Relaxed surfaces of RhCu4 (R-3m)

Miller indices refer to the conventional cell with roughly a = 2.6 Å, c = 31.1 Å. A slab's termination, or an adsorbate's site, needn't be the most stable one. Unless it was free, the lattice is the bulk crystal's, which may come from another functional.

A (1 0 -1 10) slab (24 Cu and 6 Rh atoms, net moment 1.6 μB), relaxed in r2SCAN:
30
Lattice="2.5918 0 0 0 12.7925 0 0 0 23.5349" pbc="T T F"
Rh 0 7.522 7.13
Cu 0 10.283 7.263
Cu 0 0 7.365
Cu 0 2.513 7.397
Cu 0 4.995 7.363
Rh 1.296 8.842 8.945
Cu 1.296 11.507 9.029
Cu 1.296 1.246 9.095
Cu 1.296 3.772 9.111
Cu 1.296 6.283 9.069
Rh 0 10.158 10.836
Cu 0 0.004 10.851
Cu 0 2.521 10.891
Cu 0 5.053 10.874
Cu 0 7.567 10.869
Cu 1.296 6.333 12.644
Cu 1.296 1.288 12.666
Cu 1.296 3.801 12.661
Cu 1.296 8.851 12.684
Rh 1.296 11.488 12.699
Cu 0 5.082 14.423
Cu 0 7.609 14.44
Cu 0 2.571 14.466
Cu 0 10.139 14.506
Rh 0 0.012 14.59
Cu 1.296 6.341 16.138
Cu 1.296 3.86 16.172
Cu 1.296 8.855 16.17
Cu 1.296 11.364 16.272
Rh 1.296 1.332 16.405

A (0 2 -2 13) slab (44 Cu and 11 Rh atoms, net moment 2.9 μB), relaxed in r2SCAN:
55
Lattice="2.5918 0 0 1.2959 22.9191 0 0 0 25.334" pbc="T T F"
Cu 2.592 5.548 7.394
Cu 1.296 7.674 7.402
Rh 2.592 9.969 7.496
Cu 1.296 12.175 7.895
Cu 2.592 14.302 8.176
Cu 1.296 16.449 8.347
Cu 2.592 18.615 8.423
Rh 1.296 20.916 8.496
Cu 1.296 0.222 8.847
Cu 2.592 2.377 9.077
Cu 1.296 4.527 9.247
Cu 2.592 6.757 9.452
Rh 1.296 9.076 9.56
Cu 2.592 11.297 9.872
Cu 1.296 13.426 10.126
Cu 2.592 15.595 10.331
Cu 1.296 17.762 10.452
Rh 2.592 20.056 10.58
Cu 1.296 22.287 10.835
Cu 1.296 1.516 11.037
Cu 2.592 3.689 11.256
Cu 1.296 5.839 11.445
Rh 2.592 8.132 11.636
Cu 1.296 10.382 11.872
Cu 2.592 12.525 12.101
Cu 1.296 14.684 12.313
Cu 2.592 16.845 12.483
Rh 1.296 19.109 12.667
Cu 2.592 21.373 12.851
Cu 2.592 0.614 13.021
Cu 1.296 2.774 13.233
Cu 2.592 4.917 13.462
Rh 1.296 7.166 13.698
Cu 2.592 9.459 13.889
Cu 1.296 11.61 14.078
Cu 2.592 13.783 14.297
Cu 1.296 15.931 14.499
Rh 2.592 18.162 14.754
Cu 1.296 20.456 14.882
Cu 2.592 22.623 15.003
Cu 2.592 1.873 15.208
Cu 1.296 4.002 15.462
Rh 2.592 6.223 15.774
Cu 1.296 8.542 15.882
Cu 2.592 10.772 16.087
Cu 1.296 12.921 16.257
Cu 2.592 15.077 16.487
Rh 1.296 17.302 16.838
Cu 2.592 19.603 16.911
Cu 1.296 21.769 16.987
Cu 1.296 0.997 17.158
Cu 2.592 3.124 17.439
Rh 1.296 5.329 17.838
Cu 2.592 7.625 17.932
Cu 1.296 9.751 17.94

A (02-27) slab (40 Cu and 10 Rh atoms, net moment 2.1 μB), relaxed in r2SCAN:
50
Lattice="2.5918 0 0 1.2959 21.4036 0 0 0 24.9931" pbc="T T F"
Cu 1.296 2.492 7.438
Cu 2.591 0.399 7.531
Rh 2.591 19.584 7.587
Cu 1.297 17.342 7.931
Cu 2.592 15.221 8.222
Cu 1.296 13.09 8.409
Rh 1.295 8.714 8.539
Cu 2.591 10.952 8.516
Cu 2.593 6.449 8.864
Cu 1.297 4.313 9.137
Cu 2.592 2.15 9.464
Cu 1.296 -0.001 9.658
Rh 1.295 19.177 9.799
Cu 2.592 16.908 10.079
Cu 1.296 14.766 10.316
Cu 2.592 12.604 10.479
Cu 1.295 10.471 10.622
Rh 2.591 8.239 10.744
Cu 1.297 5.96 11.012
Cu 2.592 3.818 11.302
Cu 1.296 1.641 11.565
Cu 1.296 20.893 11.807
Rh 2.592 18.644 12.028
Cu 1.296 16.391 12.234
Cu 2.592 14.247 12.416
Cu 1.296 12.092 12.577
Cu 2.591 9.948 12.759
Rh 1.296 7.695 12.965
Cu 2.592 5.446 13.186
Cu 1.296 3.294 13.429
Cu 2.591 1.117 13.691
Cu 2.591 20.378 13.981
Rh 1.297 18.1 14.25
Cu 2.592 15.867 14.371
Cu 1.296 13.735 14.514
Cu 2.592 11.572 14.677
Cu 1.295 9.431 14.914
Rh 2.592 7.162 15.194
Cu 1.296 4.936 15.335
Cu 2.592 2.785 15.529
Cu 1.295 0.622 15.856
Cu 1.295 19.889 16.129
Cu 1.296 15.386 16.477
Rh 2.592 17.625 16.454
Cu 2.592 13.249 16.584
Cu 1.296 11.118 16.772
Cu 2.591 8.996 17.062
Rh 1.296 6.754 17.406
Cu 2.592 4.536 17.462
Cu 1.296 2.443 17.555

A (1 1 -2 15) slab (40 Cu and 10 Rh atoms, net moment 3.8 μB), relaxed in r2SCAN:
50
Lattice="4.4891 0 0 -0.7482 12.2333 0 0 0 24.3158" pbc="T T F"
Rh 1.475 6.053 7.166
Cu 0.674 3.434 7.332
Cu -0.036 1.019 7.448
Cu 2.211 8.477 7.43
Cu 2.967 10.849 7.476
Rh 3.703 5.382 8.143
Cu 2.939 2.796 8.26
Cu -0.019 7.833 8.31
Cu 2.223 0.383 8.351
Cu 0.73 10.218 8.374
Cu 0.773 2.132 9.434
Rh 1.493 4.692 9.355
Cu 2.241 7.14 9.46
Cu 3.014 9.527 9.502
Cu -0.717 11.946 9.504
Cu 3.003 1.46 10.497
Rh 3.729 3.982 10.451
Cu -0.029 6.479 10.507
Cu 0.747 8.876 10.539
Cu 1.513 11.287 10.553
Cu 0.775 0.795 11.619
Rh 1.495 3.32 11.61
Cu 2.221 5.811 11.619
Cu 2.984 8.208 11.617
Cu 3.76 10.623 11.64
Cu 3.017 0.123 12.697
Rh 3.742 2.614 12.706
Cu -0.027 5.14 12.697
Cu 0.729 7.544 12.676
Cu 1.505 9.96 12.699
Cu 2.234 4.475 13.818
Cu 2.976 6.88 13.763
Cu 3.742 9.292 13.777
Cu 0.029 11.689 13.809
Rh 1.508 1.952 13.865
Cu 0.717 6.222 14.811
Cu 1.476 8.64 14.813
Cu -0.025 3.802 14.882
Cu 2.248 11.028 14.856
Rh 3.744 1.243 14.96
Cu 3.759 7.95 15.942
Cu 3.015 5.552 15.965
Cu 0.019 10.335 16.006
Cu 2.299 3.139 16.056
Rh 1.535 0.553 16.172
Cu 1.522 7.319 16.84
Cu 0.784 4.915 16.868
Cu 2.278 9.69 16.885
Cu 0.075 2.501 16.984
Rh 3.014 12.115 17.15

A (10-17) slab (48 Cu and 12 Rh atoms, net moment 2.9 μB), relaxed in r2SCAN:
60
Lattice="2.5918 0 0 0 23.2465 0 0 0 26.3627" pbc="T T F"
Rh 0 0.082 7.206
Cu 0 2.694 7.702
Cu 1.296 14.363 7.752
Cu 1.296 16.837 8.118
Cu 0 5.133 8.179
Cu 1.296 19.291 8.52
Cu 0 7.589 8.573
Cu 1.296 21.724 8.773
Cu 0 10.032 8.882
Rh 0 12.548 8.973
Rh 1.296 1.043 9.2
Cu 0 15.32 9.58
Cu 1.296 3.629 9.652
Cu 0 17.801 10.017
Cu 1.296 6.099 10.083
Cu 0 20.294 10.406
Cu 1.296 8.582 10.452
Cu 1.296 11.058 10.764
Cu 0 22.719 10.839
Rh 1.296 13.602 10.997
Rh 0 2.043 11.267
Cu 1.296 16.275 11.536
Cu 0 4.625 11.655
Cu 0 7.093 12.046
Cu 1.296 18.763 11.979
Cu 0 9.589 12.383
Cu 1.296 21.225 12.399
Cu 0 12.065 12.72
Cu 1.296 0.441 12.849
Rh 0 14.628 13.05
Rh 1.296 3.064 13.313
Cu 0 17.251 13.513
Cu 1.296 5.627 13.643
Cu 1.296 8.103 13.98
Cu 0 19.714 13.964
Cu 1.296 10.598 14.317
Cu 0 22.175 14.384
Cu 1.296 13.067 14.708
Cu 0 1.417 14.827
Rh 1.296 15.649 15.096
Rh 0 4.09 15.365
Cu 1.296 18.219 15.523
Cu 0 6.634 15.599
Cu 0 9.11 15.91
Cu 1.296 20.644 15.956
Cu 0 11.593 16.28
Cu 1.296 23.137 16.346
Cu 0 14.062 16.71
Cu 1.296 2.371 16.782
Rh 0 16.648 17.163
Rh 1.296 5.144 17.39
Cu 1.296 7.659 17.481
Cu 0 19.214 17.59
Cu 1.296 10.103 17.79
Cu 0 21.647 17.843
Cu 0 0.855 18.244
Cu 1.296 12.558 18.184
Cu 0 3.328 18.611
Cu 1.296 14.997 18.661
Rh 1.296 17.61 19.157

A (1 0 -1 13) slab (28 Cu and 7 Rh atoms, net moment 1.8 μB), relaxed in r2SCAN:
35
Lattice="2.5918 0 0 -1.2959 14.2223 0 0 0 25.5063" pbc="T T F"
Cu 1.296 4.091 7.406
Cu 1.296 1.599 7.558
Rh 0 13.053 7.754
Cu 0 10.583 8.311
Cu 0 8.126 8.647
Cu 0 5.633 8.861
Cu 0 3.055 9.161
Rh 0 0.372 9.392
Cu 1.296 12.078 9.841
Cu 1.296 9.588 10.197
Cu 1.296 7.069 10.486
Cu 1.296 4.569 10.766
Rh 1.296 1.919 11.089
Cu 0 13.583 11.469
Cu 0 11.092 11.788
Cu 0 8.581 12.115
Cu 0 6.084 12.401
Rh 0 3.477 12.753
Cu 0 0.871 13.105
Cu 1.296 12.596 13.391
Cu 1.296 10.084 13.718
Cu 1.296 7.594 14.038
Rh 1.296 5.035 14.417
Cu 1.296 2.385 14.741
Cu 0 14.108 15.02
Cu 0 11.589 15.31
Cu 0 9.099 15.666
Rh 0 6.583 16.115
Cu 0 3.899 16.345
Cu 0 1.322 16.645
Cu 1.296 13.05 16.859
Cu 1.296 10.594 17.195
Rh 1.296 8.124 17.752
Cu 1.296 5.356 17.948
Cu 1.296 2.864 18.1

A (12-35) slab (52 Cu and 13 Rh atoms, net moment 4.1 μB), relaxed in r2SCAN:
65
Lattice="6.8572 0 0 -0.4898 10.4724 0 0 0 24.4483" pbc="T T F"
Rh 5.863 10.056 7.164
Cu 4.906 1.747 7.38
Cu 3.439 3.799 7.436
Cu 1.952 5.829 7.433
Cu 0.462 7.866 7.357
Rh 3.434 9.941 7.947
Cu 4.898 7.779 8.036
Cu 2.492 1.644 8.079
Cu 1.017 3.691 8.145
Cu 6.39 5.735 8.147
Rh 1.005 9.889 8.748
Cu 0.059 1.559 8.839
Cu 5.436 3.602 8.913
Cu 3.966 5.671 8.915
Cu 2.474 7.719 8.862
Rh 5.384 9.78 9.639
Cu 4.417 1.448 9.753
Cu 2.954 3.491 9.789
Cu 1.485 5.559 9.797
Cu 0.006 7.605 9.756
Rh 2.931 9.657 10.527
Cu 1.948 1.336 10.554
Cu 0.485 3.378 10.578
Cu 5.879 5.443 10.593
Cu 4.415 7.501 10.551
Cu 6.361 1.228 11.376
Cu 4.899 3.282 11.397
Cu 3.443 5.352 11.411
Cu 1.97 7.39 11.398
Rh 0.488 9.556 11.374
Cu 3.913 1.13 12.222
Cu 2.446 3.175 12.218
Cu 0.983 5.236 12.23
Cu 6.373 7.281 12.226
Rh 4.898 9.441 12.224
Cu 1.458 1.021 13.05
Cu -0.014 3.058 13.037
Cu 5.387 5.129 13.052
Cu 3.925 7.183 13.073
Rh 2.451 9.327 13.075
Cu 5.871 0.909 13.897
Cu 4.407 2.968 13.855
Cu 2.943 5.033 13.87
Cu 1.481 7.075 13.895
Rh 0.007 9.226 13.921
Cu 3.423 0.805 14.693
Cu 1.944 2.851 14.651
Cu 0.474 4.919 14.659
Cu 5.868 6.963 14.695
Rh 4.412 9.103 14.809
Cu 6.32 2.739 15.533
Cu 4.85 4.808 15.536
Cu 0.955 0.691 15.586
Cu 3.369 6.852 15.609
Rh 1.933 8.994 15.7
Cu 3.896 2.676 16.302
Cu 2.411 4.719 16.303
Cu 5.388 0.631 16.412
Cu 0.937 6.767 16.369
Rh 6.362 8.942 16.501
Cu 1.476 2.581 17.016
Cu -0.01 4.612 17.012
Cu 2.967 0.544 17.092
Cu 5.38 6.663 17.069
Rh 3.934 8.827 17.284

A (10-11) slab (20 Cu and 5 Rh atoms, net moment 0.9 μB), relaxed in r2SCAN:
25
Lattice="2.5918 0 0 -1.2959 10.4034 0 0 0 25.0973" pbc="T T F"
Cu 1.296 2.045 7.414
Cu 0 6.135 7.865
Rh 1.296 10.342 8.006
Cu 1.296 4.196 8.607
Cu 0 8.305 8.957
Cu 0 2.255 9.489
Cu 1.296 6.366 9.94
Rh 1.296 0.15 10.262
Cu 0 4.372 10.814
Cu 1.296 8.486 11.209
Cu 1.296 2.399 11.674
Cu 0 6.519 12.107
Rh 0 0.323 12.549
Cu 1.296 4.53 12.99
Cu 0 8.65 13.423
Cu 0 2.563 13.888
Cu 1.296 6.678 14.284
Rh 1.296 0.496 14.835
Cu 0 4.683 15.157
Cu 1.296 8.794 15.608
Cu 1.296 2.744 16.14
Cu 0 6.853 16.49
Rh 0 0.707 17.092
Cu 1.296 4.914 17.233
Cu 0 9.004 17.684

A (0 1 -1 26) slab (40 Cu and 10 Rh atoms, net moment 2.8 μB), relaxed in r2SCAN:
50
Lattice="2.5918 0 0 0 22.0473 0 0 0 29.8027" pbc="T T F"
Cu 0 2.768 7.432
Cu 1.296 0.885 8.412
Cu 1.296 4.483 8.661
Cu 0 21.024 9.426
Cu 0 2.563 9.806
Rh 0 6.268 10.06
Cu 1.296 19.066 10.421
Cu 1.296 0.614 10.844
Rh 1.296 4.36 11.247
Cu 0 17.077 11.415
Cu 1.296 7.753 11.699
Cu 0 20.672 11.852
Rh 0 2.373 12.363
Cu 1.296 15.076 12.413
Cu 0 5.902 12.829
Cu 1.296 18.668 12.845
Cu 0 9.335 13.107
Rh 1.296 0.339 13.387
Cu 0 13.061 13.41
Cu 0 16.648 13.847
Cu 1.296 4.009 13.923
Cu 1.296 7.466 14.231
Cu 1.296 11.065 14.37
Rh 0 20.356 14.406
Cu 0 2.006 14.948
Cu 1.296 14.625 14.855
Cu 0 5.566 15.433
Rh 1.296 18.323 15.397
Cu 0 9.166 15.572
Cu 0 12.622 15.879
Cu 1.296 22.031 15.956
Cu 1.296 3.571 16.393
Rh 0 16.293 16.415
Cu 1.296 7.296 16.696
Cu 1.296 10.729 16.974
Cu 0 20.011 16.958
Cu 0 1.555 17.39
Rh 1.296 14.259 17.44
Cu 1.296 18.006 17.951
Cu 0 8.878 18.104
Cu 1.296 21.601 18.387
Rh 0 12.271 18.556
Cu 0 16.018 18.959
Cu 0 19.612 19.382
Rh 1.296 10.363 19.743
Cu 1.296 14.068 19.997
Cu 1.296 17.654 20.377
Cu 0 12.148 21.142
Cu 0 15.746 21.39
Cu 1.296 13.863 22.371

A (1 0 -1 25) slab (40 Cu and 10 Rh atoms, net moment 2.8 μB), relaxed in r2SCAN:
50
Lattice="2.5918 0 0 -1.2959 21.3901 0 0 0 28.5341" pbc="T T F"
Cu 0 12.308 7.45
Cu 0 9.953 8.304
Cu 1.296 14.194 8.428
Rh 0 7.36 9.311
Cu 1.296 11.803 9.419
Cu 0 16.086 9.464
Rh 1.296 9.315 10.417
Cu 0 13.747 10.486
Cu 1.296 18.014 10.49
Cu 0 5.171 10.573
Cu 1.296 15.702 11.535
Cu 0 19.961 11.52
Cu 0 2.922 11.614
Cu 1.296 7.062 11.594
Rh 0 11.291 11.59
Cu 0 0.559 12.514
Cu 0 17.676 12.572
Cu 1.296 4.795 12.662
Cu 0 8.994 12.72
Rh 1.296 13.281 12.68
Cu 1.296 19.664 13.615
Cu 1.296 2.475 13.669
Cu 0 6.733 13.743
Rh 0 15.281 13.745
Cu 1.296 10.95 13.85
Cu 1.296 0.226 14.684
Cu 0 4.442 14.791
Rh 1.296 17.285 14.789
Cu 1.296 8.7 14.865
Cu 0 12.901 14.92
Cu 0 2.181 15.814
Cu 1.296 6.381 15.872
Rh 0 19.285 15.855
Cu 0 10.616 16.02
Cu 1.296 14.89 15.962
Cu 1.296 4.114 16.94
Cu 0 8.253 16.92
Rh 1.296 21.274 16.945
Cu 1.296 12.605 17.014
Cu 0 16.864 16.999
Cu 0 6.004 17.962
Cu 0 14.552 18.044
Cu 1.296 18.818 18.049
Rh 1.296 1.86 18.117
Cu 1.296 16.48 19.071
Cu 0 20.763 19.115
Rh 0 3.815 19.224
Cu 0 18.372 20.106
Cu 0 1.222 20.23
Cu 1.296 20.258 21.084

A (10-17) slab (24 Cu and 6 Rh atoms, net moment 1.6 μB), relaxed in r2SCAN with the first 12 atoms held:
30
Lattice="2.5918 0 0 -1.2959 11.6233 0 0 0 25.9973" pbc="T T F"
Cu 1.296 11.049 10.812
Rh 0 2.023 11.178
Cu 0 4.62 11.543
Cu 0 7.097 11.969
Cu 0 9.584 12.39
Cu 1.296 0.437 12.816
Rh 1.296 3.034 13.181
Cu 1.296 5.631 13.547
Cu 1.296 8.108 13.973
Cu 1.296 10.595 14.394
Cu 0 1.449 14.82
Rh 0 4.045 15.185
Rh 0 -0.001 7.159
Cu 0 2.639 7.642
Cu 0 5.115 8.113
Cu 0 7.592 8.516
Cu 0 10.033 8.749
Rh 1.296 0.983 9.137
Cu 1.296 3.602 9.565
Cu 1.296 6.107 10.005
Cu 1.296 8.618 10.399
Cu 0 6.594 15.528
Cu 0 9.065 15.928
Cu 0 11.549 16.343
Cu 1.296 2.408 16.75
Rh 1.296 5.073 17.259
Cu 1.296 7.582 17.448
Cu 1.296 10.032 17.82
Cu 0 0.884 18.228
Cu 0 3.34 18.6

A (1 0 -1 22) slab (36 Cu and 9 Rh atoms, net moment 2.3 μB), relaxed in r2SCAN:
45
Lattice="2.5918 0 0 0 19.4578 0 0 0 27.784" pbc="T T F"
Cu 0 13.501 7.448
Cu 0 11.102 8.173
Cu 1.296 15.331 8.527
Rh 0 8.448 9.042
Cu 1.296 12.886 9.386
Cu 0 17.165 9.661
Cu 0 6.192 10.184
Rh 1.296 10.343 10.245
Cu 0 14.773 10.556
Cu 1.296 19.029 10.794
Cu 0 3.891 11.106
Cu 1.296 8.026 11.302
Rh 0 12.256 11.522
Cu 1.296 16.669 11.71
Cu 0 1.488 11.885
Cu 1.296 5.702 12.25
Cu 0 9.895 12.525
Rh 1.296 14.19 12.723
Cu 0 18.591 12.857
Cu 1.296 3.329 13.137
Cu 0 7.575 13.429
Cu 1.296 11.785 13.756
Rh 0 16.13 13.892
Cu 1.296 1.019 14.028
Cu 0 5.228 14.355
Cu 1.296 9.474 14.647
Cu 0 13.67 14.927
Rh 1.296 18.071 15.061
Cu 0 2.908 15.259
Cu 1.296 7.102 15.534
Cu 0 11.315 15.899
Cu 1.296 15.592 16.074
Rh 0 0.547 16.262
Cu 1.296 4.777 16.482
Cu 0 8.912 16.678
Cu 1.296 13.232 16.99
Cu 0 17.488 17.228
Rh 1.296 2.46 17.539
Cu 0 6.612 17.6
Cu 0 15.096 18.123
Cu 1.296 19.375 18.398
Rh 0 4.356 18.742
Cu 1.296 16.93 19.257
Cu 0 1.701 19.611
Cu 0 18.76 20.336

A (0 1 -1 23) slab (36 Cu and 9 Rh atoms, net moment 2.6 μB), relaxed in r2SCAN:
45
Lattice="2.5918 0 0 1.2959 20.0947 0 0 0 29.214" pbc="T T F"
Cu 2.592 3.071 7.428
Cu 1.296 1.234 8.5
Cu 1.296 4.846 8.569
Cu 1.296 19.469 9.608
Cu 2.592 2.982 9.806
Rh 2.592 6.699 9.879
Cu 2.592 17.559 10.704
Cu 1.296 1.081 10.94
Rh 1.296 4.85 11.157
Cu 1.296 8.275 11.436
Cu 1.296 15.624 11.802
Cu 1.296 19.236 12.046
Rh 2.592 2.915 12.366
Cu 2.592 6.481 12.655
Cu 2.592 9.93 12.764
Cu 2.592 13.664 12.892
Cu 2.592 17.278 13.148
Rh 1.296 0.932 13.494
Cu 1.296 4.64 13.836
Cu 1.296 11.72 13.947
Cu 1.296 8.116 13.977
Cu 1.296 15.306 14.256
Rh 1.296 19.046 14.607
Cu 2.592 2.691 14.958
Cu 2.592 9.88 15.237
Cu 2.592 6.277 15.267
Cu 2.592 13.356 15.378
Rh 2.592 17.064 15.72
Cu 1.296 0.718 16.066
Cu 1.296 4.332 16.322
Cu 1.296 8.067 16.45
Cu 1.296 11.516 16.559
Rh 1.296 15.081 16.848
Cu 1.296 18.855 17.168
Cu 2.592 2.373 17.412
Cu 2.592 9.722 17.778
Rh 2.592 13.146 18.057
Cu 2.592 16.916 18.274
Cu 1.296 0.438 18.51
Rh 1.296 11.297 19.335
Cu 1.296 15.015 19.408
Cu 1.296 18.622 19.606
Cu 2.592 13.151 20.645
Cu 2.592 16.763 20.714
Cu 1.296 14.926 21.787

A (0 1 -1 26) slab (40 Cu and 10 Rh atoms, net moment 3.9 μB), relaxed in r2SCAN:
50
Lattice="2.5918 0 0 0 22.0473 0 0 0 25.5772" pbc="T T F"
Cu 0 2.758 7.354
Cu 0 6.433 7.574
Rh 0 10.347 8.007
Cu 1.296 0.836 8.333
Cu 1.296 4.505 8.539
Cu 0 13.747 8.648
Rh 1.296 8.289 8.866
Cu 0 17.273 9.09
Cu 0 20.925 9.357
Cu 1.296 11.869 9.572
Cu 0 2.511 9.712
Cu 1.296 15.367 9.999
Rh 0 6.28 10.065
Cu 1.296 18.964 10.355
Cu 0 9.879 10.555
Cu 1.296 0.505 10.76
Cu 0 13.442 11.073
Rh 1.296 4.272 11.154
Cu 0 16.982 11.498
Cu 1.296 7.934 11.578
Cu 0 20.554 11.821
Cu 1.296 11.468 12.053
Rh 0 2.263 12.26
Cu 1.296 15.044 12.532
Cu 0 5.961 12.671
Cu 1.296 18.592 12.906
Cu 0 9.509 13.045
Rh 1.296 0.242 13.317
Cu 0 13.085 13.524
Cu 1.296 3.999 13.756
Cu 0 16.619 14
Cu 1.296 7.571 14.08
Rh 0 20.281 14.423
Cu 1.296 11.111 14.504
Cu 0 2.001 14.818
Cu 1.296 14.674 15.022
Cu 0 5.589 15.222
Rh 1.296 18.273 15.512
Cu 0 9.186 15.578
Cu 1.296 22.042 15.865
Cu 0 12.684 16.005
Cu 1.296 3.628 16.22
Cu 1.296 7.28 16.487
Rh 0 16.264 16.711
Cu 1.296 10.806 16.929
Cu 0 20.048 17.039
Cu 0 1.67 17.244
Rh 1.296 14.206 17.57
Cu 1.296 18.12 18.003
Cu 1.296 21.795 18.224

A (1 1 -2 18) slab (40 Cu and 10 Rh atoms, net moment 3.9 μB), relaxed in r2SCAN:
50
Lattice="4.4891 0 0 1.4964 12.9664 0 0 0 24.5299" pbc="T T F"
Cu 4.467 4.843 7.451
Cu 5.15 7.239 7.507
Rh 1.475 9.864 7.551
Cu 2.203 12.259 8.019
Cu 1.458 1.67 8.232
Cu 2.227 4.072 8.324
Cu 2.924 6.507 8.373
Rh 3.699 9.107 8.47
Cu 4.46 11.537 8.833
Cu 3.705 0.945 9.096
Cu 4.476 3.306 9.313
Cu 0.77 5.748 9.496
Rh 1.493 8.317 9.618
Cu 2.239 10.754 9.927
Cu 1.511 0.18 10.154
Cu 2.269 2.596 10.355
Cu 3.015 4.994 10.499
Rh 3.728 7.522 10.652
Cu 4.461 10.004 10.909
Cu 5.232 12.398 11.136
Cu 4.502 1.831 11.37
Cu 0.769 4.23 11.546
Rh 1.495 6.752 11.744
Cu 2.22 9.245 11.961
Cu 2.985 11.639 12.153
Cu 2.253 1.083 12.377
Cu 3.017 3.477 12.569
Rh 3.742 5.97 12.786
Cu 4.469 8.492 12.984
Cu 5.224 10.891 13.16
Cu 4.494 0.324 13.394
Cu 0.776 2.718 13.621
Rh 1.51 5.2 13.878
Cu 2.222 7.728 14.031
Cu 2.968 10.126 14.175
Cu 3.726 12.542 14.376
Cu 2.999 1.969 14.603
Rh 3.744 4.405 14.912
Cu 4.468 6.975 15.033
Cu 5.25 9.416 15.217
Cu 1.532 11.778 15.434
Cu 0.778 1.185 15.697
Rh 1.538 3.615 16.06
Cu 2.314 6.215 16.157
Cu 3.01 8.65 16.206
Cu 3.78 11.052 16.298
Cu 3.034 0.463 16.511
Rh 3.762 2.859 16.979
Cu 4.576 5.483 17.023
Cu 5.26 7.879 17.079

A (1 0 -1 19) slab (32 Cu and 8 Rh atoms, net moment 2.4 μB), relaxed in r2SCAN:
40
Lattice="2.5918 0 0 -1.2959 17.5998 0 0 0 26.8155" pbc="T T F"
Cu 0 14.879 7.448
Cu 0 12.442 8.019
Cu 1.296 16.638 8.64
Rh 0 9.745 8.707
Cu 1.296 14.148 9.345
Cu 0 7.415 9.695
Cu 1.296 0.792 9.889
Rh 1.296 11.555 10.038
Cu 0 5.055 10.465
Cu 0 15.956 10.633
Cu 1.296 9.168 10.933
Cu 0 2.612 11.095
Rh 0 13.384 11.44
Cu 1.296 6.783 11.723
Cu 0 0.182 11.907
Cu 0 10.95 12.276
Cu 1.296 4.356 12.455
Rh 1.296 15.234 12.754
Cu 0 8.569 13.023
Cu 1.296 1.982 13.191
Cu 1.296 12.746 13.625
Cu 0 6.159 13.793
Rh 0 17.093 14.061
Cu 1.296 10.371 14.361
Cu 0 3.777 14.539
Cu 0 14.546 14.908
Cu 1.296 7.944 15.093
Rh 0 1.344 15.376
Cu 0 12.116 15.72
Cu 1.296 5.559 15.882
Cu 1.296 16.371 16.183
Cu 0 9.672 16.351
Rh 1.296 3.173 16.778
Cu 1.296 13.935 16.927
Cu 0 7.313 17.12
Cu 1.296 0.58 17.47
Rh 0 4.982 18.109
Cu 0 15.69 18.176
Cu 0 2.286 18.797
Cu 1.296 17.448 19.367

A (0 1 -1 20) slab (32 Cu and 8 Rh atoms, net moment 2.4 μB), relaxed in r2SCAN:
40
Lattice="2.5918 0 0 0 18.2094 0 0 0 28.4462" pbc="T T F"
Cu 0 3.418 7.425
Cu 1.296 5.262 8.458
Cu 1.296 1.647 8.605
Rh 0 7.194 9.655
Cu 0 3.472 9.804
Cu 0 18.064 9.826
Cu 1.296 1.64 11.046
Rh 1.296 5.421 11.038
Cu 1.296 16.225 11.037
Cu 1.296 8.873 11.104
Cu 0 14.349 12.247
Cu 0 10.611 12.329
Cu 0 17.974 12.275
Rh 0 3.559 12.362
Cu 0 7.152 12.426
Cu 1.296 12.47 13.407
Cu 1.296 16.082 13.499
Rh 1.296 1.641 13.598
Cu 1.296 8.872 13.645
Cu 1.296 5.383 13.713
Cu 0 14.2 14.734
Cu 0 10.711 14.801
Rh 0 17.942 14.848
Cu 0 3.501 14.947
Cu 0 7.114 15.039
Cu 1.296 12.431 16.02
Cu 1.296 8.973 16.117
Rh 1.296 16.024 16.084
Cu 1.296 1.609 16.171
Cu 1.296 5.234 16.199
Cu 0 10.71 17.342
Cu 0 3.359 17.409
Rh 0 14.162 17.408
Cu 0 17.943 17.4
Cu 1.296 1.519 18.621
Cu 1.296 16.111 18.643
Rh 1.296 12.389 18.791
Cu 0 17.936 19.841
Cu 0 14.322 19.988
Cu 1.296 16.165 21.021

A (2 0 -2 11) slab (40 Cu and 10 Rh atoms, net moment 2.4 μB), relaxed in r2SCAN:
50
Lattice="2.5918 0 0 -1.2959 22.3253 0 0 0 24.6216" pbc="T T F"
Cu 0 11.756 7.392
Cu 1.296 4.972 7.679
Rh 1.296 20.711 7.66
Cu 0 14.176 7.982
Cu 1.296 7.372 8.154
Cu 0 0.929 8.344
Rh 1.296 9.862 8.483
Cu 0 16.582 8.594
Cu 0 3.311 8.947
Cu 0 18.982 9.069
Cu 1.296 12.542 9.313
Cu 0 5.776 9.592
Rh 0 21.512 9.735
Cu 1.296 14.968 9.96
Cu 0 8.217 10.13
Cu 1.296 1.726 10.37
Rh 0 10.726 10.605
Cu 1.296 17.409 10.56
Cu 1.296 4.142 11.012
Cu 1.296 19.792 11.202
Cu 0 13.322 11.355
Cu 1.296 6.604 11.594
Rh 0 0.012 11.876
Cu 0 15.746 12.004
Cu 1.296 9.043 12.176
Cu 0 2.534 12.445
Cu 0 18.156 12.618
Rh 1.296 11.564 12.745
Cu 0 4.972 13.028
Cu 0 20.58 13.266
Cu 1.296 14.109 13.42
Cu 0 7.435 13.609
Rh 1.296 0.851 14.017
Cu 1.296 16.493 14.062
Cu 0 9.851 14.251
Cu 1.296 3.359 14.492
Cu 1.296 18.933 14.662
Rh 0 12.389 14.887
Cu 1.296 5.8 15.029
Cu 1.296 21.36 15.309
Cu 0 14.919 15.553
Cu 1.296 8.265 15.674
Cu 0 17.32 16.028
Rh 0 1.714 16.139
Cu 1.296 10.648 16.278
Cu 0 4.205 16.467
Cu 0 19.726 16.639
Cu 0 6.605 16.942
Rh 1.296 13.191 16.961
Cu 0 22.145 17.23
